Relaxed point defects in ScCuBa2O4 (P4/mmm)

Each is one defect in a periodic cell, named by the atoms that it adds and removes. Nearby atoms may have rearranged, and its site needn't be the most stable one. Unless it was free, the lattice is the bulk crystal's, which may come from another functional.

One O vacancy (Ba16Cu8O31Sc8, charge +2), relaxed in r2SCAN:
63
Lattice="0 8.2637 -7.9576 8.2637 0 -7.9576 -8.2637 0 -7.9576" pbc="T T T"
O 0.003 8.226 -18.151
O -4.115 8.239 -18.107
O 4.125 8.235 -18.106
O 0.007 3.938 -18.039
Ba -2.092 6.223 -17.804
Ba 2.09 6.223 -17.805
O -2.022 3.933 -15.916
O 2.023 3.933 -15.917
Sc 0.001 4.241 -15.917
O -4.132 6.197 -15.916
O 0.002 6.176 -15.917
O 4.131 6.197 -15.916
O -2.057 8.226 -15.917
O 2.056 8.229 -15.917
Ba -6.172 6.172 -14.03
Ba -2.091 6.224 -14.03
Ba 2.09 6.223 -14.028
Ba 6.173 6.172 -14.028
Ba -2.196 2.069 -13.949
Ba 2.195 2.063 -13.948
O -0.008 0.195 -13.795
O 0.004 3.943 -13.794
O -4.15 4.156 -13.725
O 4.138 4.16 -13.726
O -4.119 8.244 -13.725
O -0.003 8.231 -13.682
O 4.119 8.241 -13.726
Cu -0.002 0.068 -11.993
Cu 0.003 4.064 -11.992
Cu -4.134 4.158 -11.937
Cu 4.129 4.158 -11.938
Cu -4.129 8.237 -11.937
Cu 4.133 8.237 -11.938
O 0.002 4.164 -10.193
O -4.12 4.154 -10.148
O 4.118 4.151 -10.149
Ba -6.068 2.062 -9.927
Ba 6.068 2.068 -9.925
Ba -2.045 2.068 -9.832
Ba 2.044 2.066 -9.834
Ba -2.091 6.173 -9.847
Ba 2.091 6.172 -9.845
Sc -4.128 0.013 -7.959
Sc 0 0.009 -7.96
Sc 4.13 0.012 -7.959
O -6.242 0.197 -7.96
O 6.239 0.197 -7.958
O -4.043 2.065 -7.959
O 0 2.066 -7.959
O 4.042 2.066 -7.959
Sc -4.131 4.119 -7.959
Sc -0.001 4.123 -7.958
Sc 4.128 4.118 -7.958
O -2.057 4.167 -7.959
O 2.056 4.169 -7.959
O -0.003 6.219 -7.959
Sc -0.002 8.155 -7.959
Ba -2.044 2.066 -6.087
Ba 2.044 2.064 -6.085
O -0.003 4.168 -5.725
Cu -0.003 0.068 -3.926
Cu 0.001 4.063 -3.926
O -0.005 0.191 -2.124

One Sc vacancy (Ba16Cu8O32Sc7, charge -3), relaxed in r2SCAN:
63
Lattice="0 8.2637 -7.9576 8.2637 0 -7.9576 -8.2637 0 -7.9576" pbc="T T T"
Cu 0.002 8.262 -19.743
O 0.001 4.179 -18.114
O -4.077 8.258 -18.115
O 0.001 8.261 -17.992
Ba -2.086 6.175 -17.775
Ba 2.088 6.176 -17.774
O 0 2.174 -15.914
O -2.071 4.158 -15.913
Sc 0.001 4.157 -15.914
O 2.072 4.157 -15.916
O -4.103 6.193 -15.919
O 0.001 6.207 -15.916
O 4.106 6.193 -15.916
Ba -6.343 6.343 -14.151
Ba -1.917 1.917 -14.146
Ba 1.924 1.919 -14.145
Ba -2.087 6.177 -14.057
Ba 2.089 6.176 -14.057
Ba 6.346 6.342 -14.147
O -4.14 4.141 -13.722
O 4.129 4.133 -13.724
O -0.004 4.183 -13.717
O 0.003 -0.001 -13.518
Cu -4.133 4.133 -11.937
Cu 0.001 4.131 -11.937
Cu 4.135 4.129 -11.936
O 4.086 0 -10.157
O 0.006 4.08 -10.157
O 4.141 4.124 -10.151
O -4.128 4.128 -10.15
Ba -2.086 2.088 -9.818
Ba 2.088 2.086 -9.819
Ba -6.343 1.922 -9.729
Ba 6.346 1.919 -9.728
Ba -1.92 6.344 -9.728
Ba 1.919 6.346 -9.726
O -6.088 0 -7.959
Sc -4.105 0 -7.96
O -2.055 -0.001 -7.956
Sc 0.001 -0.001 -7.958
O 2.057 0.001 -7.96
Sc 4.107 0 -7.958
O 6.09 0.001 -7.958
O -4.104 2.07 -7.959
O 0.002 2.056 -7.959
O 4.106 2.071 -7.956
Sc -4.131 4.131 -7.958
O -2.07 4.105 -7.958
Sc 0.001 4.107 -7.96
O 2.072 4.103 -7.962
Sc 4.132 4.132 -7.959
O 0.001 6.089 -7.96
Ba -2.086 2.087 -6.099
Ba 2.088 2.088 -6.099
O 0.003 0.002 -5.882
O -4.083 0 -5.76
O 4.08 0.005 -5.76
O 0.001 4.083 -5.76
Cu 0.002 0.001 -4.13
Cu -4.13 0 -3.98
Cu 4.133 0 -3.98
Cu 0.001 4.131 -3.98
O 0 0 -2.398

One interstitial O atom (Ba16Cu8O33Sc8, charge -2), loosely relaxed in r2SCAN:
65
Lattice="0 8.2637 -7.9576 8.2637 0 -7.9576 -8.2637 0 -7.9576" pbc="T T T"
O 0.004 4.146 -18.113
Ba 2.064 6.332 -17.898
Ba -2.059 6.23 -17.784
Sc -0.013 0.012 -15.884
O 0.001 2.076 -15.929
O -2.065 4.141 -15.92
Sc 0.015 4.141 -15.915
Sc 4.12 4.142 -15.92
O 2.067 4.155 -15.929
O -4.126 6.209 -15.935
O -0.004 6.21 -15.912
O 4.139 6.209 -15.907
Ba -2.056 2.062 -14.055
Ba -2.07 6.232 -14.059
Ba 2.068 6.207 -14.095
Ba 6.207 6.228 -14.054
Ba 2.072 1.961 -13.952
Ba -6.201 6.331 -13.942
O -0.176 0.017 -13.783
O 0.005 4.147 -13.724
O 4.121 4.147 -13.723
O -4.132 4.154 -13.723
Cu -0.042 0.019 -11.94
O 2.067 0.035 -11.942
Cu -8.26 4.14 -11.939
Cu -4.132 4.141 -11.939
Cu 0.008 4.155 -11.939
Cu 4.127 4.156 -11.939
O -4.167 0.017 -10.15
O -4.124 4.147 -10.155
O 0.01 4.141 -10.156
O 4.129 4.14 -10.155
O -0.172 0.012 -10.098
O 4.308 0.002 -10.1
Ba 2.07 1.962 -9.934
Ba -6.198 2.087 -9.777
Ba -2.057 2.062 -9.829
Ba 6.194 2.064 -9.827
Ba -2.071 6.231 -9.828
Ba 2.069 6.205 -9.79
O -2.065 0.019 -7.962
Sc -0.014 0.012 -7.997
O 2.067 0.007 -8.03
Sc 4.147 0.009 -7.998
O 6.199 0.017 -7.963
O -4.13 2.075 -7.968
O 0.002 2.076 -7.953
O 4.133 2.075 -7.958
O -2.065 4.141 -7.962
Sc 0.014 4.141 -7.966
Sc 4.119 4.143 -7.96
O 2.067 4.154 -7.955
O -0.003 6.21 -7.97
O -6.196 0.007 -7.896
Sc -4.116 0.01 -7.928
Ba -2.07 2.066 -6.099
Ba 2.065 2.086 -6.147
O -3.957 0.005 -5.827
O 0.037 0.021 -5.772
O 4.093 0.022 -5.773
O 0 4.151 -5.766
Cu -4.087 0.008 -3.984
Cu 0.045 0.019 -3.981
Cu 4.091 0.019 -3.983
O 0.044 0.014 -2.191

One interstitial Ba atom (Ba17Cu8O32Sc8, charge +2), relaxed in r2SCAN:
65
Lattice="0 8.2637 -7.9576 8.2637 0 -7.9576 -8.2637 0 -7.9576" pbc="T T T"
O -0.037 8.222 -21.749
Cu -0.03 8.223 -19.957
O -0.021 4.057 -18.171
O -4.166 8.234 -18.175
O -0.03 8.219 -18.164
O 4.095 8.246 -18.195
Ba 2.036 6.119 -17.868
Ba -2.043 6.203 -17.799
O 4.093 6.179 -16.07
O -0.037 2.007 -15.977
O -2.103 4.08 -15.992
Sc -0.038 4.103 -15.976
O 2.027 4.079 -15.963
O -0.037 6.145 -15.976
O -6.244 8.233 -15.978
O -2.099 8.23 -15.975
Sc -0.04 8.177 -15.977
O 2.02 8.232 -15.978
Sc 4.093 8.231 -16.032
O 6.165 8.23 -15.982
O -4.171 6.178 -15.892
Sc -4.172 8.23 -15.926
Ba 1.825 1.955 -14.238
Ba 1.967 6.212 -14.16
Ba 6.222 6.203 -14.16
Ba -2.145 2.029 -14.088
Ba -6.224 6.121 -14.087
Ba -2.113 6.122 -14.088
O -4.175 4.043 -13.793
O -0.053 4.057 -13.788
O -4.175 8.236 -13.764
O -0.047 8.222 -13.792
O 4.095 8.236 -13.781
O 4.09 4.477 -13.654
Ba 4.1 2.739 -12.001
Cu 0.001 4.047 -12
Cu -4.172 4.061 -12
Cu 4.093 5.523 -12
Cu -4.171 8.02 -12
Cu 4.093 8.057 -12
Cu -0.045 8.222 -12
O 4.092 4.474 -10.346
O -4.17 4.034 -10.206
O -0.048 4.048 -10.212
O -0.04 8.22 -10.208
Ba -6.199 2.025 -9.908
Ba -2.148 2.027 -9.911
Ba -2.111 6.125 -9.912
Ba 1.831 1.952 -9.755
Ba 6.369 1.952 -9.761
Ba 1.967 6.21 -9.838
O 4.097 2.054 -8.151
O -0.034 2.006 -8.02
Sc -4.171 4.125 -8.011
O -2.104 4.08 -8.01
Sc -0.038 4.103 -8.024
O 2.027 4.078 -8.034
Sc 4.093 4.126 -8.033
O -0.037 6.145 -8.025
Sc -0.04 8.178 -8.019
O -4.169 2.054 -7.882
Ba -1.894 1.953 -6.285
Ba 2.071 2.025 -6.128
O -0.028 4.065 -5.832
Cu -0.077 4.051 -4.044

One interstitial Cu atom (Ba16Cu9O32Sc8, charge +1), loosely relaxed in r2SCAN:
65
Lattice="0 8.2637 -7.9576 8.2637 0 -7.9576 -8.2637 0 -7.9576" pbc="T T T"
O -0.016 4.07 -18.104
Ba -2.053 6.187 -17.798
Ba 2.07 5.792 -17.732
O 4.104 6.191 -15.951
O -0.034 2.068 -15.926
O -2.065 4.147 -15.915
Sc -0.024 4.108 -15.857
O 2.068 4.058 -15.856
Sc 4.157 4.108 -15.859
Sc -4.107 4.19 -15.855
O -4.094 6.23 -15.926
O 0.032 6.192 -15.947
Ba 2.067 2.047 -14.056
Ba -2.09 2.062 -14.063
Ba -6.195 6.25 -14.076
Ba -2.029 6.237 -14.076
Ba 2.066 6.207 -14.057
Ba 6.166 6.239 -14.072
O -0.157 0.023 -13.823
O -0.017 4.131 -13.72
O 4.145 4.138 -13.722
O -4.117 4.172 -13.722
Cu -0.011 0.014 -12.061
Cu -4.109 4.117 -11.94
Cu 8.24 4.118 -11.938
Cu -0.021 4.181 -11.938
Cu 4.156 4.179 -11.94
Cu 2.075 0.023 -10.792
O 0.233 0.005 -10.289
O 3.919 0.029 -10.289
O -4.165 0.014 -10.203
O -4.116 4.061 -10.149
O -0.013 4.236 -10.147
O 4.156 4.223 -10.149
Ba -6.196 2.019 -9.824
Ba -2.053 2.113 -9.847
Ba 6.185 2.106 -9.849
Ba 2.062 2.513 -9.773
Ba -2.078 6.19 -9.84
Ba 2.065 6.278 -9.814
O -2.01 0.018 -8.121
O 6.146 0.018 -8.113
O -6.196 0.021 -7.951
Sc -4.09 0.015 -8.009
Sc 0.051 0.014 -7.977
O 2.068 0.019 -7.972
Sc 4.084 0.016 -7.976
O -4.094 2.067 -7.968
O 0.025 2.106 -7.993
O 4.108 2.106 -7.986
O -2.065 4.149 -7.96
O -0.037 6.231 -7.964
Sc -0.023 4.192 -7.892
O 2.066 4.235 -7.898
Ba -2.039 2.059 -6.11
Ba 2.068 2.089 -6.098
O -3.977 0.012 -5.868
O -0.012 0.025 -5.825
O 4.141 0.018 -5.824
O -0.021 4.165 -5.762
Cu -4.112 0.019 -4.105
Cu 0.009 0.02 -4.031
Cu 4.126 0.019 -4.03
O 0.041 0.011 -2.245
Sc -0.038 0.017 -0.051

One interstitial Sc atom (Ba16Cu8O32Sc9, charge +3), relaxed in r2SCAN:
65
Lattice="0 8.2637 -7.9576 8.2637 0 -7.9576 -8.2637 0 -7.9576" pbc="T T T"
O -4.016 8.107 -18.205
O -0.037 8.2 -18.18
O 4.137 8.247 -18.238
O 0.215 4.089 -18.091
Ba 2.065 6.274 -17.905
Ba -1.939 6.139 -17.83
O -6.223 8.121 -16.203
O 0.211 1.92 -16.123
Sc -4.057 8.158 -16.149
O -1.983 4.024 -15.955
Sc 0.068 4.055 -15.953
O 0.117 6.121 -15.97
O 4.001 6.129 -15.965
Sc -0.006 8.248 -15.964
Sc -4.086 4.095 -15.877
Sc 4.052 4.053 -15.895
O -2.072 8.241 -15.929
Sc 4.138 8.243 -15.917
O 6.204 8.226 -15.918
O -4.104 6.164 -15.849
O 2.044 3.719 -15.308
Sc 2.059 1.465 -15.078
Ba -1.979 2.034 -14.076
Ba 6.161 6.125 -14.075
Ba -6.181 6.2 -14.081
Ba -2.043 6.152 -14.087
Ba 2.047 6.366 -14.1
O 4.127 8.24 -13.798
O 0.008 8.258 -13.836
O -4.083 4.092 -13.72
O 4.322 4.186 -13.662
O 0.691 0.842 -13.617
O -0.229 4.254 -13.614
Ba 1.997 3.116 -12.796
Cu 3.902 0.179 -12.069
Cu -0.075 8.163 -12.07
Cu 4.19 8.173 -12.022
Cu 0.3 0.302 -11.947
Cu -8.23 4.099 -11.929
Cu -4.165 4.107 -11.938
Cu 4.487 4.268 -11.871
Cu -0.387 4.337 -11.825
O -0.165 8.048 -10.309
Ba -6.165 2.023 -10.231
O -4.339 4.103 -10.139
O 4.172 4.129 -10.127
O -0.032 4.169 -10.094
Ba -2.047 2.049 -9.876
Ba 6.136 2.039 -9.897
Ba 2.097 6.04 -9.88
Ba -2.265 6.12 -9.884
Ba 2.087 2.019 -9.664
Sc -0.089 8.134 -8.336
O -4.364 1.96 -8.162
O 2.069 0.014 -7.997
O -0.015 2.044 -7.999
O 4.153 2.033 -7.988
O -2.15 4.043 -7.994
Sc -0.042 4.114 -7.93
O 2.072 4.115 -7.945
O -0.023 6.189 -7.824
Ba -2.11 2.018 -6.114
Ba 2.054 2.078 -6.095
O -4.624 0.467 -5.894
O -0.063 4.079 -5.751

Ba in place of one Cu atom (Ba17Cu7O32Sc8, charge +1), relaxed in r2SCAN:
64
Lattice="0 8.2637 -7.9576 8.2637 0 -7.9576 -8.2637 0 -7.9576" pbc="T T T"
Cu -0.046 4.266 -19.896
Ba -0.928 8.058 -19.894
Cu -4.114 8.251 -19.895
O -0.034 4.208 -18.116
O -4.023 8.239 -18.122
Ba 2.105 6.22 -17.753
Ba -2.171 6.037 -17.616
O 0.002 2.083 -15.995
O -6.156 8.259 -16.049
O -2.076 4.12 -15.885
Sc 0.021 4.136 -15.917
O 2.064 4.133 -15.932
O -4.131 6.187 -15.884
O -0.001 6.194 -15.879
O 4.133 6.187 -15.948
O -2.045 8.261 -15.94
O 6.219 8.261 -15.893
O 2.108 8.258 -15.786
Ba -2.094 2.173 -14.156
Ba 6.093 6.036 -14.218
Ba 2.105 2.068 -14.072
Ba -6.159 6.22 -14.081
Ba -2.047 6.226 -14.007
Ba 2.057 6.198 -14.033
O 0.303 0.086 -13.843
O -4.133 4.113 -13.722
O 0.002 4.098 -13.722
O 4.14 4.143 -13.732
O 4.237 8.246 -13.712
O -0.026 8.261 -13.709
Cu 4.138 0.01 -11.938
Cu -4.129 4.118 -11.937
Cu -0.003 4.062 -11.937
Cu 4.144 4.141 -11.937
Cu -0.008 8.261 -11.937
O -4.127 4.108 -10.152
O 0.008 4.093 -10.151
O -0.021 8.254 -10.165
O 4.146 0.007 -10.147
O 4.147 4.137 -10.142
O 0.302 0.081 -10.033
Ba -2.049 6.226 -9.869
Ba 6.204 2.043 -9.845
Ba -6.21 2.059 -9.85
Ba 2.103 2.069 -9.804
Ba 2.057 6.197 -9.844
Ba -2.094 2.173 -9.719
Sc -8.233 0.005 -7.978
Sc -4.112 0.004 -7.978
O -4.123 2.067 -7.969
O 4.14 2.067 -7.95
Sc -4.168 4.118 -8
O -2.076 4.12 -7.991
Sc 0.02 4.135 -7.959
O -0.001 6.193 -7.997
Sc 0.03 0.006 -7.939
Sc 4.152 0.004 -7.941
O 0.002 2.083 -7.881
O 2.064 4.133 -7.944
Sc 4.096 4.117 -7.917
Ba -2.058 2.043 -6.075
Ba 2.054 2.057 -6.069
O -4.121 0.013 -5.772
O -0.039 4.211 -5.76

Ba in place of one Sc atom (Ba17Cu8O32Sc7, charge -1), loosely relaxed in r2SCAN:
64
Lattice="0 8.2637 -7.9576 8.2637 0 -7.9576 -8.2637 0 -7.9576" pbc="T T T"
Ba 0.024 8.262 -22.877
O -4.114 8.255 -18.151
O -0.034 4.148 -18.148
Ba 2.068 6.163 -17.86
Ba -2.122 6.189 -17.828
O 1.992 8.262 -16.122
O 2.05 4.158 -15.968
O -0.025 6.205 -15.988
O -6.098 8.262 -15.973
Sc 4.055 8.262 -15.989
O -0.037 2.167 -15.947
O -2.109 4.129 -15.925
Sc -0.022 4.151 -15.95
O -4.127 6.177 -15.94
O 4.069 6.188 -15.937
Ba -2.297 2.252 -14.086
Ba 5.964 6.009 -14.08
Ba -2.046 6.238 -14.089
Ba 1.997 6.226 -14.119
Ba 2.29 2.221 -14.017
Ba -5.972 6.039 -14.019
O -0.017 4.175 -13.752
O -4.139 4.095 -13.735
O 4.128 4.162 -13.736
O 1.655 0.002 -12.742
Cu -0.031 4.141 -11.97
Cu 4.054 8.261 -11.973
Cu -4.154 4.117 -11.949
Cu 4.109 4.145 -11.948
Cu 0.318 0.004 -11.632
O 4.144 0.001 -10.181
O -0.026 4.107 -10.191
O 4.082 4.098 -10.183
O -4.177 4.168 -10.184
O -0.536 0.006 -10.115
Ba -2.125 2.073 -9.868
Ba 2.066 2.092 -9.902
Ba -6.338 1.946 -9.785
Ba 6.286 1.932 -9.804
Ba -1.982 6.328 -9.802
Ba 1.923 6.32 -9.786
Sc -4.163 4.132 -8.108
Sc 4.099 4.131 -8.109
Sc -4.108 0 -7.969
Sc -0.065 -0.001 -8.048
O -4.13 2.085 -7.99
O -0.024 2.056 -8.026
O 4.067 2.075 -7.976
O -2.109 4.134 -7.971
Sc -0.023 4.111 -7.996
O 2.05 4.103 -8.003
O -0.041 6.095 -7.993
O -2.088 0 -7.935
O 6.033 0.001 -7.9
Ba 1.996 2.038 -6.161
Ba -2.049 2.028 -6.132
O 0.036 0.001 -5.918
O -3.919 -0.001 -5.822
O 3.95 0.002 -5.798
O -0.025 4.096 -5.795
Cu -0.002 0.002 -4.141
Cu -4.062 0 -4.027
Cu -0.032 4.123 -4.013
O -0.038 0.003 -2.391

Cu in place of one Ba atom (Ba15Cu9O32Sc8, charge -1), loosely relaxed in r2SCAN:
64
Lattice="0 8.2637 -7.9576 8.2637 0 -7.9576 -8.2637 0 -7.9576" pbc="T T T"
Sc 0.035 8.25 -23.777
O -0.105 8.066 -21.67
Cu -0.026 8.215 -19.896
O 0.012 4.04 -18.103
Ba -2.066 6.2 -17.767
Ba 2.066 6.205 -17.781
O 2.065 4.341 -15.959
O -4.045 6.18 -15.965
O -0.086 6.212 -15.966
O 4.221 6.21 -15.963
O -6.196 8.049 -15.959
O -2.04 4.023 -15.929
O 2.066 8.214 -15.908
Sc 0.036 4.142 -15.817
Sc 4.096 4.141 -15.82
Sc -4.165 8.25 -15.819
O 0.217 2.066 -15.699
Cu 2.066 2.063 -14.986
Ba -2.01 2.06 -14.022
Ba -6.201 6.192 -14.019
Ba -2.062 6.197 -14.044
Ba 2.069 6.196 -14.023
Ba 6.2 6.196 -14.033
O -4.123 4.132 -13.724
O -0.109 4.331 -13.708
O 4.239 4.328 -13.713
O -4.023 8.059 -13.71
Cu -4.131 0.034 -11.935
Cu -4.129 4.094 -11.933
Cu -0.027 4.175 -11.937
Cu 4.163 4.175 -11.939
Cu -4.102 8.213 -11.938
O 0.015 0.043 -10.15
O 4.125 4.077 -10.151
O 4.122 0.043 -10.15
O -4.138 0.083 -10.147
O -4.137 4.039 -10.144
O 0.016 4.079 -10.149
Ba -6.194 2.065 -9.89
Ba 2.065 2.064 -9.908
Ba -2.071 2.06 -9.814
Ba 6.206 2.062 -9.809
Ba -2.067 6.199 -9.814
Ba 2.07 6.184 -9.829
Sc -0.01 0.009 -7.96
Sc 4.143 0.009 -7.964
O -2.091 0.108 -7.971
O 6.223 0.104 -7.971
O -2.091 4.022 -7.972
Sc -0.01 4.117 -7.965
Sc 4.143 4.118 -7.962
O 2.067 4.177 -7.951
O -0.086 6.18 -8.008
O 0.05 2.063 -7.945
O 4.082 2.063 -7.945
O -4.347 2.062 -7.74
Ba -2.117 2.065 -6.059
Ba 2.065 2.065 -6.123
O -0.01 0.001 -5.766
O 4.136 0.003 -5.769
O -0.01 4.129 -5.767
Cu 0.002 0.034 -3.975
Cu 0 4.094 -3.976
O 0.015 0.083 -2.186

Cu in place of one Sc atom (Ba16Cu9O32Sc7, charge -2), relaxed in r2SCAN:
64
Lattice="0 8.2637 -7.9576 8.2637 0 -7.9576 -8.2637 0 -7.9576" pbc="T T T"
Cu 0.003 8.262 -19.779
O 0.006 4.141 -18.111
O -4.115 8.262 -18.112
O 4.123 8.258 -18.112
O 0.004 8.26 -18.009
Ba -2.075 6.186 -17.776
Ba 2.077 6.187 -17.778
Cu 0.002 0.003 -15.914
O -0.007 2.103 -15.92
O -2.067 4.143 -15.919
Sc 0.003 4.132 -15.919
O 2.069 4.144 -15.92
O -4.118 6.195 -15.92
O 0.001 6.192 -15.921
O 4.121 6.196 -15.919
O -6.161 8.256 -15.919
O 2.073 8.263 -15.922
Sc 4.133 8.262 -15.919
Ba -1.981 1.982 -14.099
Ba 1.984 1.982 -14.1
Ba -2.074 6.188 -14.064
Ba 2.077 6.188 -14.063
Ba -6.28 6.281 -14.102
Ba 6.284 6.282 -14.102
O -4.134 4.135 -13.727
O 0.001 4.146 -13.725
O 4.129 4.133 -13.728
O 0.001 0 -13.573
Cu -4.131 4.131 -11.939
Cu 0.002 4.131 -11.939
Cu 4.134 4.13 -11.939
O 0.002 8.263 -10.312
O -4.127 4.128 -10.151
O 0.003 4.117 -10.154
O 4.14 4.126 -10.152
Ba -6.282 1.981 -9.782
Ba 6.284 1.98 -9.783
Ba -2.074 2.075 -9.822
Ba 2.078 2.075 -9.819
Ba -1.98 6.284 -9.783
Ba 1.983 6.282 -9.781
Sc -4.13 0.001 -7.963
O -2.071 0 -7.963
Sc 0.001 -0.001 -7.964
O 6.164 0.007 -7.963
O -4.119 2.067 -7.963
O 0.001 2.071 -7.963
O 4.122 2.067 -7.961
Sc -4.131 4.132 -7.963
O -2.066 4.119 -7.962
Sc -0.001 4.131 -7.963
O 2.069 4.119 -7.963
Sc 4.133 4.131 -7.963
O 0.009 6.16 -7.963
Ba -2.073 2.074 -6.105
Ba 2.077 2.076 -6.107
O 0 0.002 -5.876
O -4.12 0.005 -5.768
O 4.117 0.001 -5.768
O -0.003 4.122 -5.768
Cu 0.001 0 -4.106
Cu -4.13 0 -3.982
Cu 4.134 -0.001 -3.982
Cu 0.002 4.131 -3.982

Sc in place of one Cu atom (Ba16Cu7O32Sc9, charge +2), loosely relaxed in r2SCAN:
64
Lattice="0 8.2637 -7.9576 8.2637 0 -7.9576 -8.2637 0 -7.9576" pbc="T T T"
Cu -0.078 4.436 -19.894
Sc -0.639 7.662 -19.894
Cu -3.827 8.203 -19.894
O -0.047 4.24 -18.128
O -4.025 8.226 -18.129
Ba 2.104 6.193 -17.741
Ba -2.192 6.083 -17.601
O -0.008 2.069 -15.932
O -2.09 4.124 -15.888
Sc -0.006 4.143 -15.882
O 2.046 4.127 -15.931
O -4.155 6.189 -15.887
O -0.008 6.21 -15.909
O 4.108 6.189 -15.943
Ba 6.071 6.083 -14.231
Ba -2.088 2.122 -14.101
Ba -6.159 6.192 -14.089
Ba 2.047 2.059 -14.038
Ba -2.086 6.192 -13.996
Ba 2.068 6.183 -14.03
O -4.167 4.117 -13.721
O -0.005 4.144 -13.724
O 4.107 4.126 -13.732
O 4.238 8.232 -13.702
O 0.042 0.049 -13.53
Cu 4.122 0.01 -11.937
Cu -4.164 4.114 -11.936
Cu -0.005 4.135 -11.936
Cu 4.118 4.13 -11.936
O 0.043 0.046 -10.343
O -4.162 4.111 -10.151
O 4.129 0.011 -10.15
O 0 4.14 -10.148
O 4.113 4.121 -10.14
Ba -2.087 6.192 -9.877
Ba -6.208 2.073 -9.834
Ba -2.089 2.122 -9.771
Ba 2.048 2.059 -9.835
Ba 6.17 2.08 -9.839
Ba 2.069 6.182 -9.842
O -6.202 0.004 -7.978
Sc 4.135 0.007 -7.992
O 6.201 0.002 -7.968
O -4.152 2.061 -7.974
Sc -4.171 4.11 -7.987
O -2.09 4.123 -7.985
Sc -0.006 4.142 -7.991
O -0.008 6.209 -7.964
Sc -4.128 0.008 -7.924
O -2.062 0.002 -7.948
Sc -0.009 0 -7.852
O 2.061 0.004 -7.937
O -0.007 2.069 -7.941
O 4.113 2.061 -7.941
O 2.046 4.127 -7.941
Sc 4.093 4.11 -7.928
Ba -2.093 2.081 -6.077
Ba 2.057 2.072 -6.08
O -4.14 0.016 -5.767
O -0.005 0.013 -5.758
O -0.052 4.244 -5.746
Cu -0.003 0.009 -3.978
O 0 0.007 -2.199
Sc -0.009 -0.001 -0.104
